Relaxed crystal structures

La2Fe3Sn5 (C2/m), relaxed in r2SCAN:
{"group": "C2/m", "cell": {"a": 16.972, "b": 6.365, "c": 10.679, "beta": 127.87}, "sites": [["La", "4i", 0.1397, 0, 0.8808], ["La", "4i", 0.3556, 0, 0.589], ["Fe", "4g", 0, 0.1994, 0], ["Fe", "4i", 0.1433, 0, 0.5592], ["Fe", "4i", 0.3607, 0, 0.2664], ["Sn", "4h", 0, 0.2507, 0.5], ["Sn", "4i", 0.0959, 0, 0.2801], ["Sn", "4i", 0.4169, 0, 0.0868], ["Sn", "8j", 0.2196, 0.2497, 0.217]]}

La2Fe3Sn5 (Pmmm), relaxed in r2SCAN:
{"group": "Pmmm", "cell": {"a": 4.468, "b": 4.52, "c": 23.452}, "sites": [["Sn", "1b", 0.5, 0, 0], ["Sn", "1e", 0, 0.5, 0], ["La", "2q", 0, 0, 0.1069], ["Sn", "2t", 0.5, 0.5, 0.15], ["Sn", "2r", 0, 0.5, 0.2301], ["La", "2s", 0.5, 0, 0.2726], ["Sn", "2q", 0, 0, 0.3794], ["Sn", "2t", 0.5, 0.5, 0.3791], ["Fe", "2s", 0.5, 0, 0.4485], ["Fe", "2r", 0, 0.5, 0.4509], ["Fe", "1c", 0, 0, 0.5], ["Fe", "1h", 0.5, 0.5, 0.5]]}

La2Fe3Sn5 (Pmma), relaxed in r2SCAN:
{"group": "Pmma", "cell": {"a": 4.474, "b": 4.514, "c": 93.066}, "sites": [["Sn", "2f", 0.25, 0.5, 0.0101], ["La", "2e", 0.75, 0, 0.0204], ["Sn", "2e", 0.25, 0, 0.0476], ["Sn", "2f", 0.75, 0.5, 0.0475], ["La", "2e", 0.75, 0, 0.0768], ["Sn", "2f", 0.25, 0.5, 0.0722], ["Sn", "2e", 0.25, 0, 0.104], ["Sn", "2f", 0.75, 0.5, 0.104], ["La", "2e", 0.75, 0, 0.1311], ["Sn", "2f", 0.25, 0.5, 0.1363], ["Sn", "2e", 0.25, 0, 0.1606], ["Sn", "2f", 0.75, 0.5, 0.1607], ["La", "2e", 0.75, 0, 0.1878], ["Sn", "2f", 0.25, 0.5, 0.1982], ["Sn", "2f", 0.75, 0.5, 0.2183], ["La", "2e", 0.25, 0, 0.2288], ["Sn", "2e", 0.75, 0, 0.2559], ["Sn", "2f", 0.25, 0.5, 0.2555], ["La", "2e", 0.25, 0, 0.2835], ["Sn", "2f", 0.75, 0.5, 0.2839], ["Sn", "2e", 0.75, 0, 0.3114], ["Sn", "2f", 0.25, 0.5, 0.3118], ["La", "2e", 0.25, 0, 0.3386], ["Sn", "2f", 0.75, 0.5, 0.3491], ["Sn", "2f", 0.25, 0.5, 0.3692], ["La", "2e", 0.75, 0, 0.3799], ["Sn", "2e", 0.25, 0, 0.4068], ["Sn", "2f", 0.75, 0.5, 0.4068], ["Fe", "2e", 0.75, 0, 0.4242], ["Fe", "2f", 0.25, 0.5, 0.425], ["Fe", "2e", 0.25, 0, 0.4373], ["Fe", "2f", 0.75, 0.5, 0.4373], ["Fe", "2e", 0.75, 0, 0.4513], ["Fe", "2f", 0.25, 0.5, 0.4513], ["Fe", "2e", 0.25, 0, 0.4651], ["Fe", "2f", 0.75, 0.5, 0.465], ["Fe", "2e", 0.75, 0, 0.479], ["Fe", "2f", 0.25, 0.5, 0.4791], ["Fe", "2e", 0.25, 0, 0.4929], ["Fe", "2f", 0.75, 0.5, 0.493]]}

La2Fe3Sn5 (P-1), relaxed in r2SCAN:
{"group": "P-1", "cell": {"a": 4.639, "b": 4.747, "c": 86.046, "alpha": 90.02, "beta": 89.51, "gamma": 88.73}, "sites": [["Sn", "2i", 0.248, 0.5007, 0.0113], ["La", "2i", 0.7466, 0.0008, 0.0204], ["Sn", "2i", 0.2422, -0.0058, 0.0481], ["Sn", "2i", 0.7447, 0.5016, 0.0479], ["La", "2i", 0.7375, 0.004, 0.0769], ["Sn", "2i", 0.2381, 0.5024, 0.0749], ["Sn", "2i", 0.2327, -0.0165, 0.1054], ["Sn", "2i", 0.7392, 0.5023, 0.1054], ["La", "2i", 0.7285, 0.0037, 0.1339], ["Sn", "2i", 0.2286, 0.5022, 0.1359], ["Sn", "2i", 0.2241, -0.0056, 0.1626], ["Sn", "2i", 0.725, 0.5017, 0.1628], ["La", "2i", 0.7199, 0.0007, 0.1903], ["Sn", "2i", 0.2186, 0.5012, 0.1994], ["Sn", "2i", 0.714, 0.5024, 0.2221], ["La", "2i", 0.2124, 0.0019, 0.2311], ["Sn", "2i", 0.707, -0.0155, 0.2588], ["Sn", "2i", 0.2202, 0.5043, 0.2585], ["La", "2i", 0.2013, 0.0094, 0.2873], ["Sn", "2i", 0.7028, 0.5065, 0.2874], ["Sn", "2i", 0.6988, -0.0153, 0.3159], ["Sn", "2i", 0.2112, 0.5047, 0.3162], ["La", "2i", 0.1959, 0.003, 0.3437], ["Sn", "2i", 0.6941, 0.5037, 0.3529], ["Sn", "2i", 0.1943, 0.5011, 0.3753], ["La", "2i", 0.6978, 0.0013, 0.385], ["Sn", "2i", 0.2103, 0.0274, 0.4116], ["Sn", "2i", 0.5809, 0.5092, 0.417], ["Fe", "2i", 0.7744, -0.0144, 0.4301], ["Fe", "2i", 0.0396, 0.4261, 0.435], ["Fe", "2i", 0.2693, 0.8626, 0.4416], ["Fe", "2i", 0.5008, 0.3099, 0.4475], ["Fe", "2i", 0.7433, 0.7389, 0.4541], ["Fe", "2i", 0.9717, 0.1762, 0.46], ["Fe", "2i", 0.2103, 0.609, 0.4662], ["Fe", "2i", 0.442, 0.0449, 0.4723], ["Fe", "2i", 0.6777, 0.4783, 0.4785], ["Fe", "2i", 0.9121, 0.9142, 0.4846], ["Fe", "2i", 0.148, 0.3483, 0.4907], ["Fe", "2i", 0.3829, 0.7832, 0.4968]]}

La2Fe3Sn5 (P2), relaxed in r2SCAN:
{"group": "P2", "cell": {"a": 6.527, "b": 44.689, "c": 6.541, "beta": 91.31}, "sites": [["Sn", "2e", 0.3662, 0, 0.1939], ["Sn", "2e", 0.8037, 0.0011, 0.3689], ["La", "1a", 0, 0.0483, 0], ["La", "1d", 0.5, 0.0569, 0.5], ["Sn", "1c", 0.5, 0.0731, 0], ["Sn", "1b", 0, 0.0729, 0.5], ["Sn", "2e", 0.75, 0.1163, 0.2462], ["La", "2e", 0.2478, 0.1345, 0.25], ["Sn", "1a", 0, 0.189, 0], ["Sn", "1b", 0, 0.1884, 0.5], ["Sn", "1c", 0.5, 0.1881, 0], ["Sn", "1d", 0.5, 0.1888, 0.5], ["La", "2e", 0.2509, 0.2445, 0.2496], ["Sn", "2e", 0.7506, 0.2454, 0.2503], ["Sn", "1a", 0, 0.3006, 0], ["Sn", "1b", 0, 0.3011, 0.5], ["Sn", "1c", 0.5, 0.3012, 0], ["Sn", "1d", 0.5, 0.3007, 0.5], ["La", "2e", 0.25, 0.3551, 0.25], ["Sn", "2e", 0.7499, 0.3742, 0.25], ["Sn", "1c", 0.5, 0.4171, 0], ["Sn", "1b", 0, 0.4171, 0.5], ["La", "1a", 0, 0.4362, 0], ["La", "1d", 0.5, 0.4362, 0.5], ["Sn", "2e", 0.25, 0.4906, 0.25], ["Sn", "2e", 0.75, 0.49, 0.2501], ["La", "1a", 0, 0.5466, 0], ["La", "1d", 0.5, 0.5465, 0.5], ["Sn", "1c", 0.5, 0.5463, 0], ["Sn", "1b", 0, 0.5461, 0.5], ["Sn", "2e", 0.2505, 0.6022, 0.25], ["Sn", "2e", 0.7496, 0.603, 0.25], ["La", "1a", 0, 0.6567, 0], ["La", "1d", 0.5, 0.6567, 0.5], ["Sn", "1c", 0.5, 0.6756, 0], ["Sn", "1b", 0, 0.6761, 0.5], ["Sn", "2e", 0.7468, 0.7192, 0.2541], ["La", "2e", 0.2437, 0.7369, 0.2421], ["Sn", "1a", 0, 0.7975, 0], ["Sn", "1b", 0, 0.7878, 0.5], ["Sn", "1c", 0.5, 0.7891, 0], ["Sn", "1d", 0.5, 0.8257, 0.5], ["Fe", "2e", 0.894, 0.8367, 0.6881], ["Fe", "2e", 0.3071, 0.8378, 0.8901], ["Fe", "1a", 0, 0.8666, 0], ["Fe", "2e", 0.4005, 0.8673, 0.1993], ["Fe", "2e", 0.8012, 0.8674, 0.4027], ["Fe", "1d", 0.5, 0.8987, 0.5], ["Fe", "2e", 0.9002, 0.8985, 0.6997], ["Fe", "2e", 0.3006, 0.8986, 0.8994], ["Fe", "1a", 0, 0.9296, 0], ["Fe", "2e", 0.3966, 0.9306, 0.2046], ["Fe", "2e", 0.7967, 0.9306, 0.3981], ["Fe", "1d", 0.5, 0.9609, 0.5], ["Fe", "2e", 0.9163, 0.9602, 0.7064], ["Fe", "2e", 0.2932, 0.9599, 0.908]]}

La2Fe3Sn5 (P4/mnc), relaxed in r2SCAN:
{"group": "P4/mnc", "cell": {"a": 11.844, "c": 6.517}, "sites": [["La", "8h", 0.0397, 0.256, 0], ["Fe", "8h", 0.3893, 0.3862, 0], ["Fe", "4d", 0, 0.5, 0.25], ["Sn", "8g", 0.2167, 0.7167, 0.25], ["Sn", "4e", 0, 0, 0.2137], ["Sn", "8h", 0.1788, 0.4948, 0]]}

La2Fe3Sn5 (Pmma), relaxed in r2SCAN:
{"group": "Pmma", "cell": {"a": 4.465, "b": 4.469, "c": 47.562}, "sites": [["La", "2e", 0.25, 0, 0.1008], ["La", "2e", 0.25, 0, 0.7098], ["La", "2e", 0.25, 0, 0.8163], ["La", "2f", 0.25, 0.5, 0.6269], ["Fe", "2e", 0.25, 0, 0.0127], ["Fe", "2e", 0.25, 0, 0.4621], ["Fe", "2e", 0.25, 0, 0.5142], ["Fe", "2f", 0.25, 0.5, 0.4858], ["Fe", "2f", 0.25, 0.5, 0.5393], ["Fe", "2f", 0.25, 0.5, 0.9882], ["Sn", "2e", 0.25, 0, 0.2383], ["Sn", "2e", 0.25, 0, 0.3512], ["Sn", "2e", 0.25, 0, 0.5739], ["Sn", "2e", 0.25, 0, 0.9528], ["Sn", "2f", 0.25, 0.5, 0.0479], ["Sn", "2f", 0.25, 0.5, 0.1617], ["Sn", "2f", 0.25, 0.5, 0.3121], ["Sn", "2f", 0.25, 0.5, 0.426], ["Sn", "2f", 0.25, 0.5, 0.7644], ["Sn", "2f", 0.25, 0.5, 0.8774]]}
